Relaxed surfaces of SnCCrMn2 (P4/mmm)

Miller indices refer to the conventional cell with roughly a = 4.1 Å, c = 4.0 Å. A slab's termination, or an adsorbate's site, needn't be the most stable one. Unless it was free, the lattice is the bulk crystal's, which may come from another functional.

A (100) slab (4 C, 4 Cr, 8 Mn and 4 Sn atoms), relaxed in RPBE with the first 10 atoms held:
20
Lattice="4.0609 0 0 0 8.0778 0 0 0 20.3713" pbc="T T F"
Sn 0 4.024 5.718
Sn 0 8.063 5.718
Mn 2.03 2.043 5.945
Mn 2.03 6.082 5.945
Cr 2.03 0.036 7.92
Mn 0 1.997 7.92
C 2.03 2.051 7.92
Cr 2.03 4.075 7.92
Mn 0 6.035 7.92
C 2.03 6.09 7.92
Mn 2.03 2.001 9.941
Sn 0 4.013 9.948
Mn 2.03 6.039 9.941
Sn 0 8.052 9.948
Cr 2.03 0.07 11.871
Cr 2.03 4.109 11.871
Mn 0 2.022 11.966
Mn 0 6.061 11.966
C 2.03 2.144 12.124
C 2.03 6.183 12.124

A (100) slab (4 C, 4 Cr, 8 Mn and 4 Sn atoms), relaxed in RPBE with the first 10 atoms held:
20
Lattice="4.0609 0 0 0 8.0778 0 0 0 20.3713" pbc="T T F"
C 2.03 2.144 5.74
C 2.03 6.183 5.74
Mn 0 2.024 5.9
Mn 0 6.062 5.9
Cr 2.03 0.07 5.994
Cr 2.03 4.109 5.994
Mn 2.03 1.997 7.92
Sn 0 4.018 7.92
Mn 2.03 6.035 7.92
Sn 0 8.056 7.92
Cr 2.03 0.042 9.942
C 2.03 2.087 9.938
Cr 2.03 4.081 9.942
C 2.03 6.126 9.938
Mn 0 1.956 9.964
Mn 0 5.994 9.964
Mn 2.03 2.048 11.917
Mn 2.03 6.087 11.917
Sn 0 4.018 12.15
Sn 0 8.057 12.15

A (100) slab with H added as an adsorbate (8 C, 8 Cr, 1 H, 16 Mn and 8 Sn atoms, net moment 0.1 μB), relaxed in RPBE with the first 20 atoms held:
41
Lattice="-8.1217 0 0 -4.0609 -8.0778 0 0 0 20.3713" pbc="T T F"
Sn -8.122 -4.054 5.718
Sn -4.061 -4.054 5.718
Sn -8.122 -0.015 5.718
Sn -4.061 -0.015 5.718
Mn -10.152 -6.035 5.945
Mn -6.091 -6.035 5.945
Mn -6.091 -1.996 5.945
Mn -2.03 -1.996 5.945
Cr -10.152 -8.042 7.92
Cr -6.091 -8.042 7.92
Mn -8.122 -6.081 7.92
Mn -4.061 -6.081 7.92
C -10.152 -6.027 7.92
C -6.091 -6.027 7.92
Cr -6.091 -4.003 7.92
Cr -2.03 -4.003 7.92
Mn -8.122 -2.042 7.92
C -6.091 -1.988 7.92
Mn -4.061 -2.042 7.92
C -2.03 -1.988 7.92
Mn -10.159 -6.053 9.947
Mn -6.084 -6.053 9.947
Sn -4.061 -4.079 9.854
Mn -6.061 -2.045 9.946
Mn -2.061 -2.045 9.946
Sn -8.122 -4.045 9.98
Sn -8.122 -0.028 9.951
Sn -4.061 -0.009 9.959
Cr -10.157 -7.997 11.856
Cr -6.086 -7.997 11.856
Cr -5.98 -3.964 11.909
Cr -2.142 -3.964 11.909
Mn -8.122 -6.012 11.997
Mn -4.061 -6.039 11.982
Mn -8.122 -2.042 11.997
Mn -4.061 -2.015 11.988
C -10.151 -5.938 12.13
C -6.092 -5.938 12.13
C -6.093 -1.88 12.109
C -2.028 -1.88 12.109
H -4.061 -3.849 12.57

A (100) slab with CH3 added as an adsorbate (9 C, 8 Cr, 3 H, 16 Mn and 8 Sn atoms, net moment 0.7 μB), relaxed in RPBE with the first 20 atoms held:
44
Lattice="-8.1217 0 0 -4.0609 -8.0778 0 0 0 20.3713" pbc="T T F"
C -10.152 -5.934 5.74
C -6.091 -5.934 5.74
C -6.091 -1.895 5.74
C -2.03 -1.895 5.74
Mn -8.122 -6.054 5.9
Mn -4.061 -6.054 5.9
Mn -8.122 -2.015 5.9
Mn -4.061 -2.015 5.9
Cr -10.152 -8.008 5.994
Cr -6.091 -8.008 5.994
Cr -6.091 -3.969 5.994
Cr -2.03 -3.969 5.994
Mn -10.152 -6.081 7.92
Mn -6.091 -6.081 7.92
Sn -8.122 -4.06 7.92
Sn -4.061 -4.06 7.92
Mn -6.091 -2.042 7.92
Mn -2.03 -2.042 7.92
Sn -8.122 -0.021 7.92
Sn -4.061 -0.021 7.92
Cr -10.153 -8.04 9.921
Mn -8.124 -6.114 9.917
Mn -4.057 -6.114 9.918
C -10.151 -5.987 9.92
C -6.09 -6.003 9.909
Cr -6.091 -3.994 9.923
Cr -2.03 -3.974 9.946
C -6.093 -1.957 9.937
Cr -6.093 -8.066 9.973
Mn -8.131 -2.073 9.996
Mn -4.056 -2.073 9.999
C -2.033 -1.953 10.023
Mn -10.149 -6.025 11.885
Mn -6.088 -6.039 11.862
Mn -6.101 -1.995 11.924
Sn -12.166 -8.058 12.117
Sn -8.141 -8.057 12.117
Sn -8.099 -4.111 12.111
Sn -4.084 -4.112 12.113
Mn -2.042 -2.029 12.153
C -2.071 -1.906 14.254
H -1.949 -0.881 14.631
H -9.375 -2.518 14.667
H -3.019 -2.301 14.651

A (100) slab (8 C, 8 Cr, 16 Mn and 8 Sn atoms, net moment 0.1 μB), relaxed in RPBE with the first 20 atoms held:
40
Lattice="-8.1217 0 0 -4.0609 -8.0778 0 0 0 20.3713" pbc="T T F"
C -10.152 -5.934 5.74
C -6.091 -5.934 5.74
C -6.091 -1.895 5.74
C -2.03 -1.895 5.74
Mn -8.122 -6.054 5.9
Mn -4.061 -6.054 5.9
Mn -8.122 -2.015 5.9
Mn -4.061 -2.015 5.9
Cr -10.152 -8.008 5.994
Cr -6.091 -8.008 5.994
Cr -6.091 -3.969 5.994
Cr -2.03 -3.969 5.994
Mn -10.152 -6.081 7.92
Mn -6.091 -6.081 7.92
Sn -8.122 -4.06 7.92
Sn -4.061 -4.06 7.92
Mn -6.091 -2.042 7.92
Mn -2.03 -2.042 7.92
Sn -8.122 -0.021 7.92
Sn -4.061 -0.021 7.92
Cr -10.153 -8.038 9.942
Cr -6.092 -8.039 9.944
C -10.152 -5.993 9.934
C -6.091 -5.992 9.933
Cr -6.091 -3.995 9.944
Cr -2.03 -3.996 9.941
C -6.092 -1.953 9.939
C -2.031 -1.954 9.943
Mn -8.122 -6.117 9.961
Mn -4.061 -6.117 9.961
Mn -8.122 -2.081 9.969
Mn -4.062 -2.081 9.969
Mn -10.152 -6.019 11.913
Mn -6.091 -6.031 11.911
Mn -6.093 -1.987 11.922
Mn -2.033 -2.002 11.931
Sn -8.118 -4.06 12.155
Sn -4.065 -4.06 12.155
Sn -8.122 -0.01 12.152
Sn -4.062 -0.011 12.152
